Relaxed surfaces of NiCu (R-3m)

Miller indices refer to the conventional cell with roughly a = 2.5 Å, c = 12.2 Å. A slab's termination, or an adsorbate's site, needn't be the most stable one. Unless it was free, the lattice is the bulk crystal's, which may come from another functional.

A (01-12) slab (8 Cu and 8 Ni atoms), relaxed in RPBE:
16
Lattice="2.5407 0 0 0 8.8578 0 0 0 20.3683" pbc="T T F"
Cu 0 1.452 7.016
Cu 0 5.881 7.016
Ni 1.27 3.649 7.145
Ni 1.27 8.078 7.145
Cu 1.27 0.765 9.138
Cu 1.27 5.194 9.138
Ni 0 2.969 9.153
Ni 0 7.397 9.153
Cu 0 0.02 11.23
Ni 1.27 2.246 11.215
Cu 0 4.449 11.23
Ni 1.27 6.674 11.215
Ni 0 1.565 13.223
Ni 0 5.994 13.223
Cu 1.27 3.762 13.352
Cu 1.27 8.191 13.352

A (01-12) slab with H added as an adsorbate (16 Cu, 1 H and 16 Ni atoms, net moment 0.8 μB), relaxed in RPBE with the first 16 atoms held:
33
Lattice="5.0813 0 0 0 8.8578 0 0 0 20.3683" pbc="T T F"
Cu 0 1.452 5.766
Cu 2.541 1.452 5.766
Cu 0 5.881 5.766
Cu 2.541 5.881 5.766
Ni 1.27 3.649 5.895
Ni 3.811 3.649 5.895
Ni 1.27 8.078 5.895
Ni 3.811 8.078 5.895
Cu 1.27 0.765 7.888
Cu 3.811 0.765 7.888
Ni 0 2.969 7.903
Ni 2.541 2.969 7.903
Cu 1.27 5.194 7.888
Cu 3.811 5.194 7.888
Ni 0 7.397 7.903
Ni 2.541 7.397 7.903
Cu 0 0.016 9.978
Cu 2.541 0.016 9.978
Ni 1.27 2.242 9.963
Ni 3.811 2.254 9.975
Cu 0.001 4.449 9.978
Cu 2.539 4.449 9.978
Ni 1.27 6.67 9.976
Ni 3.811 6.674 9.958
Ni 0 1.556 11.969
Ni 2.541 1.556 11.969
Ni 0.004 5.978 11.991
Ni 2.536 5.978 11.991
Cu 1.27 3.738 12.079
Cu 3.811 3.749 12.138
Cu 1.27 8.178 12.084
Cu 3.811 8.189 12.092
H 3.811 5.406 12.919

A (01-12) slab with H added as an adsorbate (16 Cu, 1 H and 16 Ni atoms, net moment 0.6 μB), relaxed in RPBE with the first 16 atoms held:
33
Lattice="5.0813 0 0 0 8.8578 0 0 0 20.3683" pbc="T T F"
Cu 0 1.452 5.766
Cu 2.541 1.452 5.766
Cu 0 5.881 5.766
Cu 2.541 5.881 5.766
Ni 1.27 3.649 5.895
Ni 3.811 3.649 5.895
Ni 1.27 8.078 5.895
Ni 3.811 8.078 5.895
Cu 1.27 0.765 7.888
Cu 3.811 0.765 7.888
Ni 0 2.969 7.903
Ni 2.541 2.969 7.903
Cu 1.27 5.194 7.888
Cu 3.811 5.194 7.888
Ni 0 7.397 7.903
Ni 2.541 7.397 7.903
Ni 1.271 2.247 9.949
Cu 2.542 0.025 9.984
Cu 5.08 0.025 9.984
Ni 3.811 2.246 9.962
Cu 0.004 4.445 9.985
Cu 2.537 4.445 9.985
Ni 1.271 6.679 9.964
Ni 3.811 6.673 9.962
Ni 2.545 1.573 11.992
Ni 5.077 1.573 11.992
Ni 0.002 6 11.968
Ni 2.539 6 11.968
Cu 1.271 3.77 12.138
Cu 3.811 3.78 12.084
Cu 1.271 8.186 12.104
Cu 3.811 8.196 12.087
H 1.271 2.075 12.933

A (01-12) slab with N added as an adsorbate (30 Cu, 1 N and 30 Ni atoms, net moment 1.6 μB), relaxed in r2SCAN with the first 36 atoms held:
61
Lattice="7.4425 0 0 0 8.6499 0 0 0 22.2489" pbc="T T F"
Cu 0 1.416 5.781
Cu 2.481 1.416 5.781
Cu 4.962 1.416 5.781
Cu 0 5.741 5.781
Cu 2.481 5.741 5.781
Cu 4.962 5.741 5.781
Ni 1.24 3.562 5.877
Ni 3.721 3.562 5.877
Ni 6.202 3.562 5.877
Ni 1.24 7.887 5.877
Ni 3.721 7.887 5.877
Ni 6.202 7.887 5.877
Cu 1.24 0.759 7.838
Cu 3.721 0.759 7.838
Cu 6.202 0.759 7.838
Ni 0 2.915 7.848
Ni 2.481 2.915 7.848
Ni 4.962 2.915 7.848
Cu 1.24 5.084 7.838
Cu 3.721 5.084 7.838
Cu 6.202 5.084 7.838
Ni 0 7.239 7.848
Ni 2.481 7.239 7.848
Ni 4.962 7.239 7.848
Cu 0 0.028 9.874
Cu 2.481 0.028 9.874
Cu 4.962 0.028 9.874
Ni 1.24 2.19 9.874
Ni 3.721 2.19 9.874
Ni 6.202 2.19 9.874
Cu 0 4.353 9.874
Cu 2.481 4.353 9.874
Cu 4.962 4.353 9.874
Ni 1.24 6.515 9.874
Ni 3.721 6.515 9.874
Ni 6.202 6.515 9.874
Ni 0 1.489 11.87
Ni 2.483 1.472 11.894
Ni 4.959 1.472 11.894
Cu 1.244 3.624 11.9
Cu 3.721 3.623 11.901
Cu 6.198 3.624 11.9
Ni 0 5.803 11.917
Ni 2.479 5.795 11.897
Ni 4.963 5.795 11.897
Cu 1.235 7.964 11.928
Cu 3.721 7.954 11.9
Cu 6.207 7.964 11.928
Ni 3.721 0.804 13.841
Cu 2.488 2.947 13.95
Cu 4.954 2.947 13.95
Cu 0 2.972 13.945
Ni 1.247 5.111 13.863
Ni 3.721 5.117 13.866
Ni 6.196 5.111 13.863
Ni 1.279 0.801 13.958
Ni 6.163 0.801 13.958
Cu 2.502 7.249 13.955
Cu 4.94 7.249 13.955
Cu 0 7.206 14.086
N 0 0.219 14.935

A (01-12) slab with N added as an adsorbate (30 Cu, 1 N and 30 Ni atoms, net moment 1.3 μB), relaxed in r2SCAN with the first 36 atoms held:
61
Lattice="7.4425 0 0 0 8.6499 0 0 0 22.2489" pbc="T T F"
Cu 0 1.416 5.781
Cu 2.481 1.416 5.781
Cu 4.962 1.416 5.781
Cu 0 5.741 5.781
Cu 2.481 5.741 5.781
Cu 4.962 5.741 5.781
Ni 1.24 3.562 5.877
Ni 3.721 3.562 5.877
Ni 6.202 3.562 5.877
Ni 1.24 7.887 5.877
Ni 3.721 7.887 5.877
Ni 6.202 7.887 5.877
Cu 1.24 0.759 7.838
Cu 3.721 0.759 7.838
Cu 6.202 0.759 7.838
Ni 0 2.915 7.848
Ni 2.481 2.915 7.848
Ni 4.962 2.915 7.848
Cu 1.24 5.084 7.838
Cu 3.721 5.084 7.838
Cu 6.202 5.084 7.838
Ni 0 7.239 7.848
Ni 2.481 7.239 7.848
Ni 4.962 7.239 7.848
Cu 0 0.028 9.874
Cu 2.481 0.028 9.874
Cu 4.962 0.028 9.874
Ni 1.24 2.19 9.874
Ni 3.721 2.19 9.874
Ni 6.202 2.19 9.874
Cu 0 4.353 9.874
Cu 2.481 4.353 9.874
Cu 4.962 4.353 9.874
Ni 1.24 6.515 9.874
Ni 3.721 6.515 9.874
Ni 6.202 6.515 9.874
Ni 2.481 1.479 11.847
Ni 0.006 1.478 11.9
Ni 4.956 1.478 11.9
Cu 1.249 3.622 11.922
Cu 3.713 3.622 11.922
Cu 6.202 3.628 11.896
Ni 0 5.797 11.897
Ni 2.481 5.797 11.895
Ni 4.962 5.797 11.897
Cu 1.242 7.961 11.922
Cu 3.72 7.961 11.922
Cu 6.202 7.957 11.906
Ni 1.174 0.774 13.941
Ni 3.788 0.774 13.941
Ni 6.202 0.807 13.854
Ni 1.238 5.149 13.863
Ni 3.723 5.149 13.863
Ni 6.202 5.136 13.867
Cu 4.982 2.975 13.951
Cu 7.423 2.975 13.951
Cu 2.481 7.252 13.979
Cu 4.976 7.268 13.966
Cu 7.428 7.268 13.966
Cu 2.481 3.02 14.085
N 2.481 1.332 14.89
